Relaxed structures from a DFT study of CF2CCHC(CF2)OH adsorbed on Al-terminated θ-CuAl2(001)

They can include metastable forms and reference structures, such as a clean host or a free molecule. Learned potentials proposed many of the starting structures, and made any amorphous part.

A slab (Al80C5Cu30F4H2O), relaxed in rev-vdW-DF2 with the first 60 atoms held:
122
Lattice="13.5152 0 0 0 13.5152 0 0 0 25" pbc="T T F"
Al 2.275 0.068 6
Al 5.474 0.428 6
Al 13.447 2.275 6
Al 3.131 2.635 6
Al 7.681 2.771 6
Al 10.88 3.131 6
Al 5.338 4.978 6
Al 8.537 5.338 6
Al 13.087 5.474 6
Al 2.771 5.834 6
Al 10.744 7.681 6
Al 0.428 8.041 6
Al 4.978 8.177 6
Al 8.177 8.537 6
Al 2.635 10.384 6
Al 5.834 10.744 6
Al 10.384 10.88 6
Al 0.068 11.24 6
Al 8.041 13.087 6
Al 11.24 13.447 6
Cu 0 0 7.218
Cu 9.461 1.352 7.218
Cu 5.406 2.703 7.218
Cu 1.352 4.055 7.218
Cu 10.812 5.406 7.218
Cu 6.758 6.758 7.218
Cu 2.703 8.109 7.218
Cu 12.164 9.461 7.218
Cu 8.109 10.812 7.218
Cu 4.055 12.164 7.218
Al 3.987 0.924 8.435
Al 7.186 1.284 8.435
Al 11.736 1.419 8.435
Al 1.419 1.779 8.435
Al 9.393 3.627 8.435
Al 12.591 3.987 8.435
Al 3.627 4.122 8.435
Al 6.826 4.482 8.435
Al 1.284 6.33 8.435
Al 4.482 6.69 8.435
Al 9.033 6.826 8.435
Al 12.232 7.186 8.435
Al 6.69 9.033 8.435
Al 9.889 9.393 8.435
Al 0.924 9.529 8.435
Al 4.122 9.889 8.435
Al 12.096 11.736 8.435
Al 1.779 12.096 8.435
Al 6.33 12.232 8.435
Al 9.529 12.591 8.435
Cu 0 0 9.653
Cu 9.461 1.352 9.653
Cu 5.406 2.703 9.653
Cu 1.352 4.055 9.653
Cu 10.812 5.406 9.653
Cu 6.758 6.758 9.653
Cu 2.703 8.109 9.653
Cu 12.164 9.461 9.653
Cu 8.109 10.812 9.653
Cu 4.055 12.164 9.653
Al 2.274 0.074 10.826
Al 5.466 0.425 10.82
Al 13.419 2.264 10.794
Al 3.117 2.615 10.816
Al 7.692 2.796 10.812
Al 10.89 3.11 10.789
Al 5.338 4.99 10.832
Al 8.539 5.347 10.842
Al 2.785 5.826 10.82
Al 10.694 7.698 10.778
Al 0.425 8.003 10.796
Al 5.003 8.185 10.79
Al 5.839 10.716 10.778
Al 10.418 10.927 10.798
Al 0.102 11.234 10.774
Al 7.986 13.107 10.758
Al 13.076 5.454 10.869
Al 8.151 8.555 10.865
Al 2.661 10.374 10.883
Al 11.268 13.48 10.9
Cu 13.485 0.008 12.147
Cu 9.474 1.351 12.109
Cu 5.404 2.71 12.133
Cu 1.303 4.044 12.147
Cu 10.826 5.373 12.148
Cu 12.166 9.447 12.081
Cu 8.111 10.803 12.056
Cu 6.783 6.818 12.192
Cu 2.746 8.127 12.152
Cu 4.071 12.124 12.16
Al 9.548 12.566 12.91
Al 9.13 6.965 13.047
Al 4.521 9.754 13.048
Al 3.937 0.922 13.096
Al 7.167 1.221 13.067
Al 1.44 1.762 13.097
Al 9.385 3.596 13.118
Al 12.47 3.638 13.056
Al 3.608 4.159 13.083
Al 6.906 4.474 13.089
Al 1.232 6.366 13.087
Al 4.487 6.632 13.093
Al 12.246 7.181 13.084
Al 0.926 9.542 13.085
Al 1.758 12.048 13.089
Al 6.377 12.23 13.1
Al 9.956 9.487 13.162
Al 12.281 11.634 13.165
Al 11.6 1.143 13.562
Al 7.117 9.051 13.579
C 10.758 11.989 14.444
C 10.169 10.741 15.088
C 11.067 13.291 15.1
H 10.82 9.956 15.5
C 8.824 10.683 15.487
O 8.064 11.784 15.531
C 7.998 9.438 15.556
H 8.653 12.588 15.616
F 9.84 0.264 15.806
F 8.795 8.375 15.979
F 11.962 13.186 16.163
F 6.984 9.56 16.487

A slab (Al80C5Cu30F4H2O), relaxed in rev-vdW-DF2 with the first 60 atoms held:
122
Lattice="13.5152 0 0 0 13.5152 0 0 0 25" pbc="T T F"
Al 2.275 0.068 6
Al 5.474 0.428 6
Al 13.447 2.275 6
Al 3.131 2.635 6
Al 7.681 2.771 6
Al 10.88 3.131 6
Al 5.338 4.978 6
Al 8.537 5.338 6
Al 13.087 5.474 6
Al 2.771 5.834 6
Al 10.744 7.681 6
Al 0.428 8.041 6
Al 4.978 8.177 6
Al 8.177 8.537 6
Al 2.635 10.384 6
Al 5.834 10.744 6
Al 10.384 10.88 6
Al 0.068 11.24 6
Al 8.041 13.087 6
Al 11.24 13.447 6
Cu 0 0 7.218
Cu 9.461 1.352 7.218
Cu 5.406 2.703 7.218
Cu 1.352 4.055 7.218
Cu 10.812 5.406 7.218
Cu 6.758 6.758 7.218
Cu 2.703 8.109 7.218
Cu 12.164 9.461 7.218
Cu 8.109 10.812 7.218
Cu 4.055 12.164 7.218
Al 3.987 0.924 8.435
Al 7.186 1.284 8.435
Al 11.736 1.419 8.435
Al 1.419 1.779 8.435
Al 9.393 3.627 8.435
Al 12.591 3.987 8.435
Al 3.627 4.122 8.435
Al 6.826 4.482 8.435
Al 1.284 6.33 8.435
Al 4.482 6.69 8.435
Al 9.033 6.826 8.435
Al 12.232 7.186 8.435
Al 6.69 9.033 8.435
Al 9.889 9.393 8.435
Al 0.924 9.529 8.435
Al 4.122 9.889 8.435
Al 12.096 11.736 8.435
Al 1.779 12.096 8.435
Al 6.33 12.232 8.435
Al 9.529 12.591 8.435
Cu 0 0 9.653
Cu 9.461 1.352 9.653
Cu 5.406 2.703 9.653
Cu 1.352 4.055 9.653
Cu 10.812 5.406 9.653
Cu 6.758 6.758 9.653
Cu 2.703 8.109 9.653
Cu 12.164 9.461 9.653
Cu 8.109 10.812 9.653
Cu 4.055 12.164 9.653
Al 2.264 0.071 10.831
Al 5.466 0.402 10.817
Al 13.447 2.278 10.834
Al 3.131 2.595 10.785
Al 10.891 3.114 10.811
Al 5.329 4.964 10.825
Al 8.515 5.28 10.788
Al 13.113 5.516 10.809
Al 2.806 5.837 10.812
Al 10.723 7.687 10.809
Al 8.17 8.526 10.796
Al 2.615 10.413 10.772
Al 10.4 10.908 10.805
Al 0.094 11.254 10.802
Al 8.008 13.068 10.783
Al 11.239 13.441 10.821
Al 7.66 2.721 10.882
Al 0.461 8.071 10.865
Al 5.014 8.227 10.87
Al 5.834 10.744 10.86
Cu 4.004 12.204 12.037
Cu 0.018 0.029 12.139
Cu 9.42 1.321 12.149
Cu 1.361 4.059 12.121
Cu 10.832 5.395 12.118
Cu 6.749 6.748 12.127
Cu 12.206 9.472 12.143
Cu 8.115 10.766 12.109
Cu 5.408 2.616 12.181
Cu 2.764 8.159 12.166
Al 7.097 0.895 13.049
Al 1.624 1.768 13.04
Al 1.032 9.785 13.036
Al 11.717 1.453 13.1
Al 9.341 3.637 13.084
Al 12.585 3.924 13.071
Al 3.642 4.113 13.101
Al 6.847 4.448 13.103
Al 1.309 6.345 13.105
Al 4.477 6.613 13.118
Al 9.071 6.795 13.062
Al 12.328 7.157 13.078
Al 9.943 9.336 13.062
Al 4.08 10.03 13.118
Al 12.088 11.769 13.108
Al 9.567 12.549 13.083
Al 4.087 0.787 13.299
Al 7.204 8.828 13.397
Al 6.261 11.843 13.355
Al 1.813 12.335 13.407
C 5.355 10.582 14.681
C 6.181 9.404 15.075
O 4.372 13.409 15.18
H 5.335 13.224 15.305
F 5.336 8.329 15.537
C 4.186 10.987 15.486
C 3.638 12.238 15.54
C 2.184 12.52 15.488
H 3.588 10.207 15.974
F 1.844 0.209 16.088
F 6.98 9.676 16.196
F 1.482 11.532 16.163

A slab (Al80C5Cu30F4H2O), relaxed in rev-vdW-DF2 with the first 60 atoms held:
122
Lattice="13.5152 0 0 0 13.5152 0 0 0 25" pbc="T T F"
Al 2.275 0.068 6
Al 5.474 0.428 6
Al 13.447 2.275 6
Al 3.131 2.635 6
Al 7.681 2.771 6
Al 10.88 3.131 6
Al 5.338 4.978 6
Al 8.537 5.338 6
Al 13.087 5.474 6
Al 2.771 5.834 6
Al 10.744 7.681 6
Al 0.428 8.041 6
Al 4.978 8.177 6
Al 8.177 8.537 6
Al 2.635 10.384 6
Al 5.834 10.744 6
Al 10.384 10.88 6
Al 0.068 11.24 6
Al 8.041 13.087 6
Al 11.24 13.447 6
Cu 0 0 7.218
Cu 9.461 1.352 7.218
Cu 5.406 2.703 7.218
Cu 1.352 4.055 7.218
Cu 10.812 5.406 7.218
Cu 6.758 6.758 7.218
Cu 2.703 8.109 7.218
Cu 12.164 9.461 7.218
Cu 8.109 10.812 7.218
Cu 4.055 12.164 7.218
Al 3.987 0.924 8.435
Al 7.186 1.284 8.435
Al 11.736 1.419 8.435
Al 1.419 1.779 8.435
Al 9.393 3.627 8.435
Al 12.591 3.987 8.435
Al 3.627 4.122 8.435
Al 6.826 4.482 8.435
Al 1.284 6.33 8.435
Al 4.482 6.69 8.435
Al 9.033 6.826 8.435
Al 12.232 7.186 8.435
Al 6.69 9.033 8.435
Al 9.889 9.393 8.435
Al 0.924 9.529 8.435
Al 4.122 9.889 8.435
Al 12.096 11.736 8.435
Al 1.779 12.096 8.435
Al 6.33 12.232 8.435
Al 9.529 12.591 8.435
Cu 0 0 9.653
Cu 9.461 1.352 9.653
Cu 5.406 2.703 9.653
Cu 1.352 4.055 9.653
Cu 10.812 5.406 9.653
Cu 6.758 6.758 9.653
Cu 2.703 8.109 9.653
Cu 12.164 9.461 9.653
Cu 8.109 10.812 9.653
Cu 4.055 12.164 9.653
Al 8.006 13.098 10.748
Al 2.268 0.07 10.824
Al 5.478 0.413 10.831
Al 13.421 2.262 10.805
Al 3.117 2.607 10.811
Al 7.688 2.801 10.816
Al 10.906 3.112 10.804
Al 5.331 4.981 10.825
Al 8.529 5.341 10.799
Al 13.097 5.474 10.833
Al 2.79 5.825 10.81
Al 10.69 7.685 10.775
Al 0.433 8.027 10.811
Al 4.997 8.193 10.784
Al 5.849 10.715 10.777
Al 10.418 10.949 10.837
Al 0.087 11.241 10.812
Al 8.134 8.544 10.867
Al 2.655 10.383 10.874
Al 11.252 13.486 10.918
Cu 9.468 1.391 12.097
Cu 5.416 2.692 12.145
Cu 1.338 4.053 12.119
Cu 10.839 5.386 12.114
Cu 2.75 8.136 12.148
Cu 12.183 9.481 12.11
Cu 8.166 10.79 12.078
Cu 13.481 13.495 12.142
Cu 6.732 6.826 12.173
Cu 4.074 12.128 12.157
Al 12.302 7.164 13.046
Al 9.932 9.213 12.988
Al 4.521 9.754 13.042
Al 9.397 12.656 13.043
Al 3.894 0.929 13.082
Al 7.181 1.19 13.064
Al 1.397 1.773 13.107
Al 9.385 3.637 13.102
Al 12.545 3.802 13.05
Al 3.616 4.129 13.091
Al 6.892 4.49 13.081
Al 1.274 6.355 13.091
Al 4.456 6.612 13.082
Al 9.013 6.749 13.086
Al 0.947 9.569 13.104
Al 1.761 12.062 13.108
Al 6.377 12.197 13.094
Al 12.086 11.711 13.212
Al 11.698 1.326 13.396
Al 7.126 9.091 13.613
C 10.707 12.348 14.608
O 10.221 9.519 14.905
C 11.211 0.188 15.043
H 11.109 9.922 15.065
C 9.247 10.44 15.408
C 9.591 11.755 15.383
C 7.921 9.765 15.517
F 10.228 0.861 15.81
H 8.919 12.447 15.902
F 12.285 0.037 15.952
F 7.011 10.705 16.009
F 7.958 8.729 16.449

A slab (Al80C5Cu30F4H2O), relaxed in rev-vdW-DF2 with the first 60 atoms held:
122
Lattice="13.5152 0 0 0 13.5152 0 0 0 25" pbc="T T F"
Al 2.275 0.068 6
Al 5.474 0.428 6
Al 13.447 2.275 6
Al 3.131 2.635 6
Al 7.681 2.771 6
Al 10.88 3.131 6
Al 5.338 4.978 6
Al 8.537 5.338 6
Al 13.087 5.474 6
Al 2.771 5.834 6
Al 10.744 7.681 6
Al 0.428 8.041 6
Al 4.978 8.177 6
Al 8.177 8.537 6
Al 2.635 10.384 6
Al 5.834 10.744 6
Al 10.384 10.88 6
Al 0.068 11.24 6
Al 8.041 13.087 6
Al 11.24 13.447 6
Cu 0 0 7.218
Cu 9.461 1.352 7.218
Cu 5.406 2.703 7.218
Cu 1.352 4.055 7.218
Cu 10.812 5.406 7.218
Cu 6.758 6.758 7.218
Cu 2.703 8.109 7.218
Cu 12.164 9.461 7.218
Cu 8.109 10.812 7.218
Cu 4.055 12.164 7.218
Al 3.987 0.924 8.435
Al 7.186 1.284 8.435
Al 11.736 1.419 8.435
Al 1.419 1.779 8.435
Al 9.393 3.627 8.435
Al 12.591 3.987 8.435
Al 3.627 4.122 8.435
Al 6.826 4.482 8.435
Al 1.284 6.33 8.435
Al 4.482 6.69 8.435
Al 9.033 6.826 8.435
Al 12.232 7.186 8.435
Al 6.69 9.033 8.435
Al 9.889 9.393 8.435
Al 0.924 9.529 8.435
Al 4.122 9.889 8.435
Al 12.096 11.736 8.435
Al 1.779 12.096 8.435
Al 6.33 12.232 8.435
Al 9.529 12.591 8.435
Cu 0 0 9.653
Cu 9.461 1.352 9.653
Cu 5.406 2.703 9.653
Cu 1.352 4.055 9.653
Cu 10.812 5.406 9.653
Cu 6.758 6.758 9.653
Cu 2.703 8.109 9.653
Cu 12.164 9.461 9.653
Cu 8.109 10.812 9.653
Cu 4.055 12.164 9.653
Al 2.269 0.075 10.81
Al 5.469 0.428 10.83
Al 3.099 2.61 10.804
Al 7.687 2.791 10.808
Al 10.946 3.122 10.792
Al 5.317 4.979 10.824
Al 8.535 5.324 10.819
Al 2.783 5.819 10.788
Al 10.721 7.695 10.78
Al 4.975 8.191 10.819
Al 8.182 8.536 10.832
Al 2.605 10.388 10.809
Al 5.82 10.727 10.809
Al 10.4 10.901 10.804
Al 0.093 11.229 10.812
Al 8.015 13.087 10.813
Al 11.246 13.437 10.798
Al 13.479 2.274 10.895
Al 13.09 5.483 10.892
Al 0.423 8.027 10.899
Cu 0.021 0.016 12.12
Cu 9.441 1.332 12.103
Cu 5.393 2.703 12.126
Cu 10.822 5.415 12.121
Cu 6.748 6.759 12.146
Cu 2.695 8.103 12.104
Cu 12.181 9.463 12.1
Cu 8.116 10.807 12.135
Cu 4.054 12.178 12.111
Cu 1.31 4.038 12.16
Al 3.802 0.982 13.019
Al 11.723 1.466 13.021
Al 7.163 1.236 13.079
Al 9.384 3.614 13.07
Al 3.601 4.117 13.108
Al 6.891 4.452 13.083
Al 4.437 6.613 13.074
Al 9.052 6.882 13.086
Al 12.153 7.217 13.139
Al 6.583 9.072 13.076
Al 9.911 9.364 13.089
Al 4.087 9.907 13.11
Al 12.129 11.731 13.112
Al 1.766 12.044 13.081
Al 6.335 12.264 13.085
Al 9.633 12.557 13.059
Al 1.362 6.283 13.152
Al 0.936 9.556 13.232
Al 12.546 4.004 13.253
Al 1.292 1.803 13.444
C 0.094 7.056 14.646
C 0.595 8.48 14.917
F 0.958 1.893 15.102
C 12.434 4.175 15.226
F 1.756 8.409 15.725
F 11.865 3.065 15.838
F 13.175 9.136 15.755
C 13.37 6.375 15.857
C 12.835 5.104 16.16
H 0.095 6.938 16.769
O 12.713 4.862 17.505
H 12.386 3.95 17.616
